Relaxed structures from a DFT study of these cases:
- Al on Ga's site with added H near the interface of amorphous Al2O3 on amorphous InGaZnO4
- Al on Ga's site near the interface of amorphous Al2O3 on amorphous InGaZnO4

They can include metastable forms and reference structures, such as a clean host or a free molecule. Learned potentials proposed many of the starting structures, and made any amorphous part.

A periodic cell (Al53Ga19HIn20O158Zn20, charge +1), relaxed in r2SCAN:
271
Lattice="11 0 0 0 11 0 0 0 25.6374" pbc="T T T"
O 7.568 9.481 0.234
Ga 8.297 3.757 0.319
O 0.277 9.92 0.255
In 2.572 3.95 0.505
Zn 6.944 0.256 0.686
Zn 3.547 0.543 0.689
O 5.699 7.188 0.669
Ga 5.691 5.302 1.081
O 8.965 5.335 1.103
In 3.573 7.512 1.093
In 9.407 9.09 1.058
O 5.848 3.233 1.18
In 10.946 6.144 1.175
O 1.388 7.722 1.152
O 3.837 5.384 1.336
O 9.086 2.667 1.612
Zn 10.991 2.902 1.649
O 3.338 9.824 1.619
O 3.091 2.204 1.66
O 0.415 0.978 1.753
Zn 1.462 9.644 1.854
O 0.931 4.482 2.197
O 5.829 0.294 2.366
O 9.645 7.551 2.548
O 8.792 10.612 2.46
Ga 5.789 2.127 2.579
O 6.39 5.56 2.872
Zn 8.445 5.824 2.959
Ga 10.365 0.31 3.089
O 4.283 7.703 3.104
Ga 2.841 2.027 3.454
Zn 8.853 2.891 3.508
O 0.4 9.739 3.514
In 4.26 9.885 3.512
O 1.044 6.719 3.748
O 7.153 2.116 3.833
O 4.593 2.696 3.905
Zn 4.976 4.706 3.968
Ga 1.334 4.876 3.993
Ga 10.73 7.993 3.987
In 7.364 10.925 4.113
O 2.914 0.378 4.215
O 9.368 4.56 4.261
Zn 2.866 7.127 4.293
In 6.027 7.329 4.288
O 1.63 3.013 4.373
O 10.104 1.479 4.488
O 6.017 9.393 4.477
O 3.204 5.194 4.598
O 7.925 6.901 4.992
Zn 1.591 10.195 5.059
O 2.948 8.841 5.153
Ga 5.744 2.443 5.492
O 6.174 4.259 5.54
O 8.756 10.057 5.453
Zn 0.149 2.946 5.674
O 10.653 8.144 5.794
O 6.6 0.906 5.94
O 0.86 4.906 5.939
In 8.29 5.001 5.958
O 5.054 6.834 6.127
In 2.812 4.076 6.421
In 9.759 0.542 6.451
O 4.178 2.372 6.615
In 8.652 8.24 6.573
Zn 0.279 6.541 6.743
O 0.8 10.75 6.752
In 3.87 8.29 6.952
Zn 2.78 0.931 7.086
O 9.767 2.62 7.053
O 1.541 2.521 7.191
Zn 5.683 5.393 7.331
O 4.156 10.395 7.325
O 9.39 6.314 7.377
O 1.728 7.683 7.625
In 6.356 10.826 7.655
O 7.457 4.423 7.797
O 7.038 8.825 7.778
Ga 0.781 9.289 7.908
O 8.45 0.416 8.123
O 4.03 4.538 8.105
In 8.109 2.556 8.505
Ga 4.438 2.69 8.56
O 6.102 1.86 8.653
O 10.114 9.039 8.707
In 0.254 3.035 8.783
Zn 8.552 5.557 9.022
O 3.35 1.155 9.123
O 4.199 8.309 9.066
O 5.973 6.126 9.224
Ga 3.878 10.2 9.236
O 1.948 9.761 9.345
Zn 2.197 7.607 9.584
In 6.331 8.156 9.632
O 10.96 1.166 9.653
O 9.458 3.838 9.661
O 5.712 10.364 9.833
In 9.392 10.888 9.937
O 1.69 3.866 10.032
Zn 1.675 0.525 10.109
Ga 4.63 5.277 10.148
O 8.315 7.105 10.259
Ga 9.998 7.934 10.3
O 4.569 3.407 10.375
O 0.461 6.877 10.4
Zn 6.151 1.246 10.547
O 8.101 1.488 10.566
O 3.163 6.373 10.704
Ga 2.942 3 11.187
O 9.89 9.46 11.378
In 1.196 5.267 11.577
O 2.276 1.38 11.709
In 9.171 2.859 11.671
O 3.403 9.359 11.749
O 5.39 5.867 11.893
Zn 7.377 6.172 11.858
Ga 4.227 7.466 11.872
O 5.869 8.45 12.007
O 5.244 1.208 12.215
O 0.023 3.379 12.336
Zn 5.039 10.316 12.311
O 8.217 4.561 12.411
O 2.81 4.205 12.561
O 10.185 0.83 12.782
Ga 0.929 1.504 12.919
Ga 10.574 9.919 13.085
O 7.98 7.614 13.188
Ga 2.393 9.078 13.275
Zn 4.363 4.904 13.384
O 0.653 8.321 13.352
O 0.406 5.582 13.519
O 3.361 7.347 13.464
Ga 5.941 2.035 13.66
O 7.811 2.162 13.684
Al 6.517 8.428 13.74
H 8.712 7.346 13.752
O 1.349 10.712 13.784
O 5.903 3.847 13.961
Al 7.772 4.053 14.045
Al 0.061 3.962 14.133
O 6.224 10.12 14.071
O 0.983 2.468 14.409
Al 0.593 6.974 14.515
O 9.479 9.976 14.557
In 9.267 1.114 14.86
O 9.421 3.705 14.866
O 7.492 5.548 15.056
O 3.094 9.256 15.05
O 5.741 7.61 15.189
O 5.319 1.458 15.343
O 4.132 5.686 15.33
Al 3.637 7.497 15.301
O 10.108 7.2 15.442
O 1.94 6.74 15.596
Al 1.875 10.422 15.583
Al 6.15 10.914 15.645
O 3.071 3.393 15.844
Al 5.835 5.683 15.809
Al 9.811 8.946 15.938
O 0.654 4.27 16.028
Al 1.427 2.506 16.125
Al 2.447 5.05 16.058
Al 8.593 6.477 16.142
O 7.783 0.308 16.22
O 2.229 0.953 16.283
O 0.442 9.61 16.344
Al 4.596 2.747 16.416
O 8.199 8.264 16.366
O 10.534 1.855 16.521
Al 9.812 3.549 16.701
O 5.747 4.096 16.769
O 5.502 9.742 16.785
Al 6.517 8.239 16.921
O 8.936 5.11 17.219
O 8.07 2.774 17.253
O 6.698 6.403 17.329
O 3.918 7.651 17.259
Al 7.276 4.282 17.637
O 2.711 10.135 17.705
Al 7.876 1.117 17.796
O 2.487 5.22 17.827
O 4.291 1.898 17.917
Al 4.174 9.291 17.855
O 1.549 2.574 18.05
Al 2.624 1.009 18.145
Al 0.962 9.565 18.078
Al 2.728 6.865 18.351
O 10.328 3.503 18.513
O 1.364 7.926 18.548
Al 10.877 1.771 18.643
O 10.205 9.09 18.619
O 6.465 0.506 18.658
Al 1.159 4.296 18.668
O 6.729 8.493 18.705
O 0.867 0.201 18.821
O 9.308 0.796 18.769
O 0.117 5.736 18.92
Al 9.456 5.037 19.234
Al 7.199 6.786 19.151
O 7.457 4.731 19.334
O 8.937 6.825 19.319
Al 10.695 7.434 19.298
Al 5.101 1.494 19.481
O 4.54 9.323 19.638
Al 9.469 10.292 19.684
Al 6.367 9.952 19.808
O 3.326 0.87 19.89
O 3.455 6.724 19.953
O 5.941 6.379 20.34
O 0.452 1.916 20.442
O 1.892 4.229 20.352
O 5.979 2.789 20.455
O 7.978 10.16 20.526
Al 0.968 0.198 20.726
Al 6.144 4.614 20.796
Al 4.837 7.752 20.757
O 5.552 0.337 20.891
O 2.05 9.749 20.857
O 9.76 4.704 20.961
O 0.097 7.472 21.026
Al 3.745 10.456 20.962
Al 2.948 5.468 21.078
O 10.431 10.39 21.11
Al 1.3 2.988 21.49
O 6.196 8.761 21.466
O 4.38 4.57 21.646
Al 6.589 1.646 21.829
Al 0.052 5.777 21.835
Al 1.652 8.172 21.793
O 3.606 8.242 22.017
O 1.823 6.277 22.169
Al 7.581 9.605 22.156
O 8.256 2.336 22.262
O 7.18 4.855 22.306
Al 8.858 4.187 22.405
O 1 0.481 22.542
O 2.697 2.454 22.51
O 0.444 3.977 22.646
O 3.859 10.924 22.774
Al 4.143 3.37 22.931
Al 10.604 10.251 22.891
O 6.975 0.095 23.018
O 9.056 9.077 23.009
O 5.607 2.394 23.137
O 9.784 5.935 23.112
Al 2.469 0.856 23.321
O 0.765 8.866 23.292
O 5.019 6.437 23.611
Al 4.14 7.908 23.647
Al 6.575 5.761 23.716
Al 9.277 7.462 23.779
Al 5.341 10.827 23.758
Al 8.704 1.724 23.884
O 9.999 0.536 24.204
O 9.313 3.54 24.214
O 7.575 7.166 24.204
Al 0.099 3.943 24.341
O 5.356 9.12 24.261
O 4.059 3.48 24.698
O 2.826 8.05 24.783
O 2.146 0.538 24.982
Al 5.713 2.646 25.03
Al 1.043 8.4 25.029
O 6.695 4.609 25.102
O 5.194 0.812 25.245
O 7.501 1.953 25.192
O 0.995 5.157 25.226
O 10.267 7.667 25.244
Al 6.555 8.222 25.214
O 0.589 2.587 25.357
Al 0.443 0.753 25.518

A periodic cell (Al53Ga19HIn20O158Zn20, charge +1), relaxed in r2SCAN:
271
Lattice="11 0 0 0 11 0 0 0 25.6374" pbc="T T T"
O 7.584 9.482 0.215
O 0.284 9.909 0.232
Ga 8.306 3.757 0.315
In 2.579 3.943 0.495
O 5.699 7.186 0.646
Zn 6.962 0.254 0.698
Zn 3.559 0.537 0.675
Ga 5.694 5.299 1.073
O 8.965 5.337 1.096
In 3.574 7.511 1.088
O 1.391 7.715 1.135
In 9.416 9.086 1.054
O 5.852 3.228 1.174
In 10.95 6.138 1.168
O 3.84 5.381 1.32
O 3.084 2.196 1.648
O 9.089 2.67 1.614
Zn 10.995 2.889 1.641
O 3.334 9.817 1.603
O 0.402 0.962 1.738
Zn 1.456 9.639 1.848
O 0.931 4.475 2.183
O 5.817 0.292 2.356
O 9.636 7.546 2.539
O 8.778 10.607 2.455
Ga 5.783 2.124 2.578
O 6.381 5.561 2.865
Zn 8.436 5.818 2.954
Ga 10.352 0.307 3.086
O 4.271 7.7 3.101
Ga 2.826 2.027 3.445
Zn 8.844 2.886 3.511
O 0.385 9.731 3.504
In 4.246 9.884 3.504
O 1.031 6.716 3.729
O 7.146 2.103 3.831
O 4.579 2.689 3.899
Zn 4.962 4.702 3.963
Ga 1.32 4.873 3.986
Ga 10.715 7.986 3.984
In 7.35 10.929 4.126
O 2.889 0.37 4.189
O 9.342 4.561 4.264
Zn 2.851 7.123 4.293
In 6.008 7.326 4.291
O 1.608 3.008 4.364
O 10.087 1.469 4.489
O 6.002 9.393 4.471
O 3.187 5.19 4.588
O 7.901 6.896 5.003
O 2.925 8.84 5.148
Zn 1.57 10.2 5.057
Ga 5.706 2.444 5.507
O 6.149 4.257 5.532
O 8.729 10.065 5.475
Zn 0.12 2.945 5.671
O 10.614 8.132 5.788
O 0.834 4.912 5.926
O 6.575 0.914 5.956
In 8.265 4.992 5.969
O 5.028 6.843 6.128
In 2.78 4.077 6.421
In 9.724 0.553 6.478
O 4.141 2.371 6.616
In 8.612 8.24 6.577
Zn 0.242 6.539 6.746
O 0.772 10.753 6.747
O 9.718 2.633 7.043
In 3.849 8.305 6.95
Zn 2.741 0.948 7.092
O 1.492 2.528 7.19
Zn 5.641 5.394 7.338
O 4.123 10.411 7.319
O 9.355 6.323 7.407
O 1.689 7.691 7.632
In 6.327 10.845 7.684
O 7.41 4.42 7.794
O 7.013 8.838 7.809
Ga 0.762 9.306 7.918
O 3.994 4.539 8.09
O 8.415 0.425 8.158
In 8.066 2.556 8.53
Ga 4.388 2.713 8.585
O 6.052 1.885 8.689
O 10.092 9.081 8.722
In 0.211 3.057 8.789
Zn 8.476 5.54 9.041
O 3.295 1.177 9.121
O 4.161 8.333 9.063
O 5.937 6.133 9.227
Ga 3.839 10.231 9.226
O 1.921 9.78 9.352
Zn 2.191 7.601 9.578
O 10.889 1.176 9.655
O 9.409 3.829 9.657
In 6.278 8.163 9.655
O 5.655 10.398 9.843
O 1.626 3.938 10.015
In 9.332 10.902 10.008
Zn 1.61 0.536 10.108
Ga 4.636 5.295 10.212
Ga 9.947 7.93 10.233
O 8.28 7.087 10.277
O 4.479 3.433 10.409
O 0.452 6.954 10.456
Zn 6.094 1.262 10.592
O 8.045 1.493 10.61
O 3.163 6.393 10.717
Ga 2.807 3.036 11.188
O 9.719 9.388 11.411
In 1.117 5.336 11.639
O 2.159 1.408 11.699
In 9.219 2.83 11.685
O 3.336 9.353 11.82
O 5.406 5.929 11.943
Ga 4.167 7.515 11.897
Zn 7.495 6.277 11.986
O 5.83 8.482 11.968
O 5.183 1.274 12.272
O 10.977 3.616 12.302
O 8.166 4.543 12.374
Zn 4.913 10.376 12.402
O 2.732 4.236 12.568
O 10.085 1.026 12.838
Ga 0.92 1.253 13.035
Ga 9.729 8.964 13.229
Zn 4.269 4.979 13.303
O 8.174 7.861 13.295
Ga 2.225 9.054 13.301
O 3.206 7.288 13.438
O 0.471 8.267 13.535
Al 6.545 8.452 13.643
Ga 5.885 2.142 13.696
O 0.445 5.624 13.702
O 7.725 2.215 13.752
O 1.557 10.733 13.871
Al 7.871 4.045 14.025
O 6.258 10.141 14.035
Al 0.104 3.948 14.092
O 5.869 3.998 14.078
O 1.035 2.466 14.363
In 9.29 1.088 14.818
Al 0.564 6.964 14.765
O 9.501 9.874 14.835
O 9.481 3.657 14.855
O 7.587 5.552 14.986
O 5.721 7.579 15.049
O 3.185 9.21 15.033
Al 3.678 7.476 15.235
O 5.294 1.469 15.344
O 4.12 5.675 15.296
Al 5.855 5.382 15.494
H 8.171 8.928 15.461
Al 2.065 10.459 15.569
Al 6.157 10.932 15.608
O 1.997 6.778 15.746
O 3.102 3.392 15.848
O 10.166 7.262 15.844
Al 1.462 2.489 16.099
O 0.702 4.243 16.086
Al 2.48 5.04 16.077
O 7.778 0.349 16.185
Al 8.553 6.48 16.176
O 2.346 0.98 16.317
O 8.046 8.378 16.276
Al 4.598 2.73 16.442
Al 10.049 9.008 16.367
O 0.693 9.645 16.37
O 10.593 1.827 16.522
Al 9.861 3.525 16.687
O 5.514 9.746 16.719
O 5.775 4.065 16.753
Al 6.282 8.094 16.838
O 8.979 5.073 17.189
O 6.847 6.374 17.242
O 8.096 2.774 17.262
O 4.11 7.659 17.293
Al 7.306 4.301 17.607
Al 7.885 1.119 17.773
O 2.574 5.204 17.849
O 2.863 10.191 17.77
Al 4.295 9.32 17.901
O 4.347 1.936 17.966
O 1.592 2.559 18.063
Al 1.185 9.597 18.076
Al 2.704 1.059 18.172
Al 2.826 6.864 18.317
O 10.184 9.083 18.331
O 10.362 3.484 18.508
O 1.44 7.937 18.532
O 6.487 0.478 18.645
Al 10.911 1.756 18.61
Al 1.197 4.285 18.63
O 6.666 8.453 18.628
O 9.336 0.767 18.717
O 0.897 0.176 18.82
O 0.153 5.726 18.836
Al 7.228 6.78 19.102
Al 9.487 5.032 19.169
O 8.981 6.858 19.211
Al 10.755 7.404 19.198
O 7.488 4.756 19.305
Al 5.16 1.496 19.506
Al 9.518 10.255 19.591
O 4.584 9.334 19.678
Al 6.407 9.926 19.787
O 3.373 0.893 19.923
O 3.492 6.731 19.948
O 1.888 4.232 20.34
O 5.98 6.379 20.318
O 0.463 1.893 20.428
O 6.04 2.795 20.453
O 8.04 10.07 20.455
Al 0.998 0.185 20.705
Al 6.184 4.619 20.784
Al 4.877 7.742 20.768
O 2.094 9.744 20.822
O 5.621 0.337 20.894
O 9.773 4.745 20.909
O 0.132 7.484 20.932
O 10.481 10.312 21.026
Al 3.783 10.461 20.969
Al 2.965 5.46 21.053
Al 1.293 2.988 21.469
O 6.24 8.749 21.459
O 4.396 4.557 21.622
Al 6.633 1.658 21.833
Al 0.059 5.799 21.782
Al 1.684 8.168 21.756
O 3.63 8.242 22.012
O 1.826 6.277 22.132
Al 7.623 9.604 22.123
O 8.299 2.342 22.251
O 7.215 4.855 22.294
Al 8.909 4.203 22.382
O 1.015 0.445 22.513
O 2.686 2.46 22.505
O 0.401 3.959 22.617
Al 10.624 10.224 22.848
O 3.885 10.936 22.764
Al 4.153 3.36 22.915
O 7.021 0.091 22.999
O 9.088 9.073 22.979
O 5.624 2.39 23.125
O 9.801 5.955 23.064
Al 2.475 0.851 23.305
O 0.78 8.838 23.258
O 5.043 6.436 23.57
Al 4.158 7.904 23.643
Al 6.596 5.755 23.704
Al 5.376 10.831 23.745
Al 9.29 7.462 23.767
Al 8.731 1.73 23.879
O 10.021 0.53 24.169
O 9.323 3.555 24.213
O 7.592 7.164 24.194
O 5.374 9.122 24.245
Al 0.112 3.932 24.328
O 4.069 3.473 24.682
O 2.838 8.04 24.77
O 2.154 0.53 24.963
Al 5.727 2.645 25.024
Al 1.053 8.388 25.01
O 6.699 4.604 25.092
O 5.213 0.809 25.233
O 7.519 1.953 25.181
O 1.004 5.149 25.208
O 10.277 7.66 25.229
Al 6.569 8.222 25.202
O 0.595 2.574 25.343
Al 0.449 0.74 25.502

A periodic cell (Al53Ga19HIn20O158Zn20, charge +1), relaxed in r2SCAN:
271
Lattice="11 0 0 0 11 0 0 0 25.6374" pbc="T T T"
O 7.571 9.481 0.222
O 0.278 9.912 0.235
Ga 8.298 3.756 0.317
In 2.571 3.946 0.498
Zn 6.951 0.254 0.699
Zn 3.553 0.541 0.686
O 5.694 7.185 0.654
Ga 5.686 5.299 1.077
O 8.959 5.337 1.094
In 3.57 7.513 1.088
O 1.386 7.717 1.138
In 9.407 9.091 1.053
O 5.843 3.229 1.178
In 10.944 6.14 1.169
O 3.833 5.383 1.325
O 9.084 2.671 1.615
Zn 10.99 2.893 1.643
O 3.33 9.821 1.612
O 0.399 0.967 1.741
O 3.079 2.201 1.656
Zn 1.452 9.643 1.846
O 0.926 4.479 2.186
O 5.813 0.297 2.363
O 9.63 7.549 2.538
O 8.773 10.611 2.455
Ga 5.779 2.129 2.583
O 6.379 5.562 2.868
Zn 8.431 5.821 2.948
Ga 10.347 0.311 3.085
O 4.271 7.703 3.102
Ga 2.825 2.032 3.453
Zn 8.844 2.889 3.513
O 0.382 9.737 3.501
In 4.244 9.889 3.51
O 1.027 6.72 3.731
O 7.143 2.113 3.835
O 4.577 2.697 3.905
Zn 4.961 4.708 3.966
Ga 1.319 4.877 3.986
Ga 10.712 7.992 3.978
In 7.346 10.935 4.127
O 2.891 0.379 4.204
O 9.342 4.568 4.259
Zn 2.847 7.13 4.287
In 6.005 7.331 4.296
O 1.605 3.015 4.367
O 10.086 1.475 4.487
O 6 9.398 4.476
O 3.187 5.198 4.591
O 7.899 6.907 5.005
O 2.924 8.845 5.145
Zn 1.565 10.2 5.053
Ga 5.709 2.453 5.509
O 6.148 4.267 5.539
O 8.73 10.074 5.473
Zn 0.122 2.955 5.675
O 10.619 8.149 5.781
O 0.839 4.92 5.927
O 6.572 0.92 5.956
In 8.261 5.001 5.958
O 5.03 6.846 6.138
In 2.785 4.092 6.425
In 9.729 0.558 6.476
O 4.145 2.389 6.623
In 8.618 8.251 6.574
Zn 0.259 6.557 6.732
O 0.782 10.766 6.745
In 3.846 8.311 6.949
O 9.724 2.635 7.041
Zn 2.745 0.953 7.079
O 1.502 2.54 7.189
O 4.126 10.416 7.316
Zn 5.65 5.407 7.354
O 9.375 6.328 7.383
O 1.696 7.707 7.628
In 6.329 10.853 7.684
O 7.42 4.432 7.796
O 7.011 8.844 7.802
Ga 0.767 9.32 7.914
O 3.991 4.553 8.109
O 8.419 0.425 8.155
In 8.073 2.558 8.522
Ga 4.387 2.711 8.588
O 6.057 1.889 8.683
O 10.09 9.082 8.698
In 0.24 3.054 8.797
Zn 8.546 5.524 9.004
O 3.293 1.174 9.114
O 4.155 8.345 9.064
Ga 3.84 10.242 9.224
O 5.905 6.14 9.252
O 1.917 9.783 9.364
O 10.9 1.165 9.636
O 9.436 3.826 9.643
Zn 2.175 7.631 9.588
In 6.265 8.177 9.643
O 5.654 10.409 9.85
O 1.664 3.918 10.033
In 9.333 10.908 10.01
Zn 1.619 0.546 10.117
Ga 4.563 5.291 10.175
O 8.267 7.065 10.214
Ga 9.933 7.906 10.184
O 4.489 3.424 10.402
O 0.435 6.936 10.424
Zn 6.1 1.282 10.596
O 8.051 1.51 10.592
O 3.133 6.419 10.734
Ga 2.841 3.024 11.228
O 9.64 9.34 11.373
In 1.154 5.339 11.635
O 2.194 1.389 11.713
In 9.249 2.83 11.671
Zn 7.35 6.16 11.762
O 3.368 9.361 11.845
O 5.369 5.893 11.921
Ga 4.186 7.517 11.916
O 5.871 8.455 11.971
O 5.206 1.315 12.287
O 10.994 3.638 12.289
O 8.202 4.573 12.353
Zn 4.927 10.403 12.418
O 2.794 4.244 12.584
O 10.118 1.052 12.765
Ga 0.945 1.231 13.041
Ga 9.739 8.892 13.167
O 8.175 7.716 13.313
Ga 2.251 9.065 13.326
Zn 4.309 4.997 13.386
O 3.26 7.298 13.474
O 0.499 8.24 13.48
Ga 5.93 2.191 13.701
O 7.772 2.22 13.698
O 0.491 5.614 13.681
Al 6.588 8.464 13.658
O 1.548 10.72 13.903
Al 7.902 4.054 13.994
O 6.242 10.147 14.014
Al 0.113 3.953 14.083
O 6.013 4.074 14.122
H 7.963 6.526 14.195
O 1.034 2.467 14.351
O 9.516 9.928 14.639
Al 0.598 6.956 14.734
In 9.313 1.067 14.762
O 9.474 3.686 14.849
O 7.77 5.774 14.903
O 5.809 7.571 15.075
O 3.139 9.197 15.076
O 5.347 1.499 15.339
O 4.162 5.688 15.335
Al 3.662 7.479 15.299
Al 5.906 5.592 15.643
Al 2 10.429 15.636
Al 6.184 10.935 15.593
O 2.001 6.746 15.735
O 3.118 3.393 15.832
O 10.229 7.248 15.798
Al 1.46 2.485 16.09
O 0.699 4.232 16.077
Al 2.485 5.03 16.085
O 7.815 0.318 16.163
Al 9.872 9.022 16.15
O 2.335 0.98 16.309
Al 4.623 2.752 16.438
Al 8.66 6.579 16.375
O 8.211 8.349 16.43
O 0.534 9.682 16.377
O 10.586 1.819 16.492
Al 9.865 3.503 16.675
O 5.82 4.09 16.735
O 5.529 9.747 16.716
Al 6.503 8.221 16.849
O 8.932 5.024 17.18
O 6.8 6.382 17.2
O 8.104 2.717 17.266
O 4.027 7.641 17.269
Al 7.311 4.205 17.651
O 2.79 10.142 17.707
Al 7.908 1.061 17.766
O 4.348 1.933 17.947
O 2.561 5.187 17.855
Al 4.252 9.289 17.85
O 1.583 2.556 18.057
Al 1.057 9.57 18.081
Al 2.68 1.031 18.158
Al 2.791 6.854 18.32
O 10.35 3.469 18.504
O 1.42 7.918 18.534
O 10.23 9.075 18.512
O 6.493 0.46 18.638
Al 10.911 1.743 18.622
Al 1.191 4.274 18.639
O 9.346 0.745 18.735
O 6.665 8.44 18.663
O 0.914 0.186 18.83
O 0.139 5.713 18.852
Al 7.192 6.752 19.098
O 8.954 6.815 19.137
Al 9.485 5.009 19.182
Al 10.739 7.41 19.215
O 7.463 4.738 19.315
Al 5.152 1.478 19.488
O 4.558 9.326 19.645
Al 9.504 10.246 19.648
Al 6.387 9.918 19.793
O 3.375 0.87 19.895
O 3.477 6.719 19.946
O 1.882 4.226 20.348
O 5.959 6.366 20.322
O 0.456 1.897 20.439
O 6.019 2.783 20.451
O 8.013 10.078 20.483
Al 0.98 0.186 20.722
Al 4.852 7.739 20.75
Al 6.154 4.607 20.797
O 2.069 9.743 20.84
O 5.605 0.327 20.887
O 9.75 4.738 20.922
O 0.099 7.465 20.957
Al 3.765 10.446 20.958
Al 2.952 5.46 21.059
O 10.453 10.351 21.082
Al 1.29 2.985 21.48
O 6.211 8.745 21.46
O 4.384 4.555 21.631
Al 6.615 1.645 21.832
Al 0.048 5.787 21.798
Al 1.658 8.164 21.763
O 3.615 8.238 22.006
O 1.816 6.275 22.14
Al 7.596 9.594 22.138
O 8.279 2.338 22.257
O 7.193 4.851 22.301
Al 8.884 4.196 22.392
O 1.009 0.456 22.535
O 2.685 2.456 22.51
O 0.402 3.965 22.623
O 3.876 10.93 22.761
Al 4.145 3.359 22.922
Al 10.61 10.234 22.877
O 6.999 0.088 23.006
O 9.066 9.07 22.997
O 5.613 2.387 23.129
O 9.785 5.943 23.081
Al 2.475 0.848 23.313
O 0.763 8.839 23.268
O 5.025 6.431 23.585
Al 4.146 7.904 23.637
Al 6.58 5.754 23.711
Al 9.278 7.457 23.774
Al 5.359 10.827 23.75
Al 8.716 1.727 23.883
O 10.007 0.532 24.188
O 9.314 3.548 24.215
O 7.579 7.16 24.2
O 5.363 9.118 24.247
Al 0.101 3.936 24.331
O 4.061 3.472 24.689
O 2.83 8.044 24.771
O 2.152 0.533 24.974
Al 5.717 2.643 25.027
Al 1.046 8.389 25.014
O 6.691 4.603 25.097
O 5.202 0.807 25.238
O 7.507 1.952 25.187
O 0.995 5.153 25.211
O 10.268 7.66 25.236
Al 6.558 8.221 25.207
O 0.591 2.58 25.346
Al 0.445 0.745 25.507
